Relaxed crystal structures

Sc7ZrAs8 (Fm-3m), relaxed in r2SCAN:
{"group": "Fm-3m", "cell": {"a": 10.937}, "sites": [["Zr", "4a", 0, 0, 0], ["Sc", "4b", 0.5, 0.5, 0.5], ["Sc", "24d", 0, 0.25, 0.25], ["As", "24e", 0.2501, 0, 0], ["As", "8c", 0.25, 0.25, 0.25]]}

CrAs2 (C2/m), no spin, relaxed in r2SCAN:
{"group": "C2/m", "cell": {"a": 8.838, "b": 3.201, "c": 7.4, "beta": 120.06}, "sites": [["Cr", "4i", 0.1546, 0, 0.2016], ["As", "4i", 0.1489, 0, 0.5352], ["As", "4i", 0.4042, 0, 0.1033]]}

Cr12As24H (Pm), no spin, relaxed in r2SCAN:
{"group": "Pm", "cell": {"a": 8.888, "b": 9.655, "c": 7.44, "beta": 120.52}, "sites": [["Cr", "1a", 0.1546, 0, 0.2016], ["Cr", "2c", 0.163, 0.3338, 0.1976], ["Cr", "1a", 0.8549, 0, 0.7947], ["Cr", "2c", 0.8544, 0.3337, 0.7925], ["Cr", "1b", 0.6644, 0.5, 0.1973], ["Cr", "2c", 0.6675, 0.1725, 0.195], ["Cr", "1b", 0.355, 0.5, 0.7938], ["Cr", "2c", 0.3564, 0.1707, 0.7924], ["As", "1a", 0.1571, 0, 0.533], ["As", "2c", 0.1567, 0.3352, 0.5297], ["As", "1a", 0.859, 0, 0.4586], ["As", "2c", 0.8613, 0.3347, 0.4621], ["As", "1b", 0.6574, 0.5, 0.5291], ["As", "2c", 0.6576, 0.1671, 0.5275], ["As", "1b", 0.3603, 0.5, 0.4606], ["As", "2c", 0.3582, 0.1699, 0.4623], ["As", "1a", 0.4324, 0, 0.0784], ["As", "2c", 0.4147, 0.3349, 0.0983], ["As", "1a", 0.6077, 0, 0.8841], ["As", "2c", 0.6054, 0.3349, 0.8915], ["As", "1b", 0.9141, 0.5, 0.098], ["As", "2c", 0.9111, 0.1691, 0.0977], ["As", "1b", 0.1045, 0.5, 0.8926], ["As", "2c", 0.1037, 0.1681, 0.8943], ["H", "1a", 0.3566, 0, 0.2443]]}

TaSiAs (P4/nmm), relaxed in LDA:
{"group": "P4/nmm", "origin": 2, "cell": {"a": 3.456, "c": 7.789}, "sites": [["Si", "2a", 0.75, 0.25, 0], ["Ta", "2c", 0.25, 0.25, 0.2548], ["As", "2c", 0.25, 0.25, 0.6115]]}

Ta3WSi4As4 (P4mm), relaxed in LDA:
{"group": "P4mm", "cell": {"a": 4.881, "c": 7.723}, "sites": [["W", "1a", 0, 0, 0.25], ["Ta", "1b", 0.5, 0.5, 0.2559], ["Ta", "2c", 0.5, 0, 0.7457], ["Si", "4d", 0.2498, 0.2498, 0.0012], ["As", "1a", 0, 0, 0.6085], ["As", "1b", 0.5, 0.5, 0.6131], ["As", "2c", 0.5, 0, 0.3882]]}

TaGeAs (P4/nmm), relaxed in LDA:
{"group": "P4/nmm", "origin": 2, "cell": {"a": 3.535, "c": 7.806}, "sites": [["Ge", "2a", 0.75, 0.25, 0], ["Ta", "2c", 0.25, 0.25, 0.2618], ["As", "2c", 0.25, 0.25, 0.6092]]}
